Relaxed surfaces of FeCo2 (Fmmm)

Miller indices refer to the conventional cell with roughly a = 4.0 Å, b = 12.0 Å, c = 2.8 Å. A slab's termination, or an adsorbate's site, needn't be the most stable one. Unless it was free, the lattice is the bulk crystal's, which may come from another functional.

A (010) slab (4 Co and 2 Fe atoms, net moment 13.1 μB), relaxed in r2SCAN:
6
Lattice="2.4458 0 0 -0.8221 2.3035 0 0 0 24.0958" pbc="T T F"
Co 0 0 7.11
Fe 0.812 1.152 9.047
Co 0 0 11.051
Co 0.812 1.152 13.045
Fe 0 0 15.049
Co 0.812 1.152 16.986

A (010) slab with O added as an adsorbate (28 Co, 14 Fe and 1 O atoms, net moment 93 μB), relaxed in r2SCAN with the first 21 atoms held:
43
Lattice="-4.09 4.607 0 -6.5154 -2.3035 0 0 0 24.0958" pbc="T T F"
Co -7.337 0 5.86
Co -4.892 0 5.86
Co -2.446 0 5.86
Co 0 0 5.86
Co -8.16 2.304 5.86
Co -5.714 2.304 5.86
Co -3.268 2.304 5.86
Fe -5.703 -1.152 7.797
Fe -3.258 -1.152 7.797
Fe -8.971 1.152 7.797
Fe -6.526 1.152 7.797
Fe -4.08 1.152 7.797
Fe -1.634 1.152 7.797
Fe -4.902 3.455 7.797
Co -7.337 0 9.801
Co -4.892 0 9.801
Co -2.446 0 9.801
Co 0 0 9.801
Co -8.16 2.304 9.801
Co -5.714 2.304 9.801
Co -3.268 2.304 9.801
Co -5.7 -1.152 11.803
Co -8.967 1.157 11.792
Co -6.531 1.153 11.799
Co -4.083 1.152 11.803
Co -1.634 1.152 11.799
Co -7.342 3.454 11.799
Co -4.907 3.45 11.792
Fe -7.322 0.006 13.81
Fe -4.892 0 13.775
Fe -2.461 -0.006 13.81
Fe -8.153 2.315 13.821
Fe -5.72 2.292 13.821
Fe -3.26 2.312 13.775
Fe -4.098 4.598 13.775
Co -8.957 1.129 15.706
Co -1.634 1.152 15.706
Co -4.916 3.478 15.706
Co -5.78 -1.274 15.785
Co -3.283 -1.129 15.812
Co -6.5 1.129 15.812
Co -4.003 1.274 15.785
O -4.892 0 16.788

A (010) slab with O added as an adsorbate (28 Co, 14 Fe and 1 O atoms, net moment 93 μB), relaxed in r2SCAN with the first 21 atoms held:
43
Lattice="-4.09 4.607 0 -6.5154 -2.3035 0 0 0 24.0958" pbc="T T F"
Co -7.337 0 5.86
Co -4.892 0 5.86
Co -2.446 0 5.86
Co 0 0 5.86
Co -8.16 2.304 5.86
Co -5.714 2.304 5.86
Co -3.268 2.304 5.86
Fe -5.703 -1.152 7.797
Fe -3.258 -1.152 7.797
Fe -8.971 1.152 7.797
Fe -6.526 1.152 7.797
Fe -4.08 1.152 7.797
Fe -1.634 1.152 7.797
Fe -4.902 3.455 7.797
Co -7.337 0 9.801
Co -4.892 0 9.801
Co -2.446 0 9.801
Co 0 0 9.801
Co -8.16 2.304 9.801
Co -5.714 2.304 9.801
Co -3.268 2.304 9.801
Co -5.698 -1.155 11.803
Co -8.963 1.146 11.791
Co -6.522 1.146 11.799
Co -4.074 1.149 11.794
Co -1.631 1.149 11.801
Co -4.894 3.45 11.8
Co -7.341 3.453 11.794
Fe -7.333 -0.016 13.814
Fe -4.882 -0.003 13.789
Fe -2.43 0.001 13.805
Fe -8.158 2.297 13.793
Fe -5.707 2.299 13.788
Fe -3.257 2.302 13.803
Fe -4.082 4.599 13.785
Co -3.292 -1.156 15.696
Co -8.925 1.123 15.749
Co -6.516 1.183 15.714
Co -4.091 1.162 15.712
Co -5.668 -1.104 15.808
Co -1.68 1.168 15.812
Co -4.929 3.414 15.811
O -0.358 0.261 16.877

A (010) slab (28 Co and 14 Fe atoms, net moment 92.4 μB), relaxed in r2SCAN with the first 21 atoms held:
42
Lattice="-4.09 4.607 0 -6.5154 -2.3035 0 0 0 24.0958" pbc="T T F"
Co -7.337 0 5.86
Co -4.892 0 5.86
Co -2.446 0 5.86
Co 0 0 5.86
Co -8.16 2.304 5.86
Co -5.714 2.304 5.86
Co -3.268 2.304 5.86
Fe -5.703 -1.152 7.797
Fe -3.258 -1.152 7.797
Fe -8.971 1.152 7.797
Fe -6.526 1.152 7.797
Fe -4.08 1.152 7.797
Fe -1.634 1.152 7.797
Fe -4.902 3.455 7.797
Co -7.337 0 9.801
Co -4.892 0 9.801
Co -2.446 0 9.801
Co 0 0 9.801
Co -8.16 2.304 9.801
Co -5.714 2.304 9.801
Co -3.268 2.304 9.801
Co -5.699 -1.156 11.797
Co -8.967 1.147 11.796
Co -6.521 1.147 11.797
Co -4.075 1.148 11.796
Co -1.628 1.147 11.796
Co -7.342 3.451 11.796
Co -4.897 3.451 11.796
Fe -7.332 -0.006 13.805
Fe -4.887 -0.005 13.803
Fe -2.439 -0.004 13.803
Fe -8.155 2.298 13.801
Fe -5.708 2.3 13.803
Fe -3.262 2.299 13.803
Fe -4.084 4.601 13.805
Co -5.699 -1.153 15.742
Co -8.967 1.147 15.74
Co -6.521 1.149 15.742
Co -4.077 1.148 15.741
Co -1.63 1.147 15.744
Co -4.9 3.449 15.744
Co -7.346 3.452 15.737
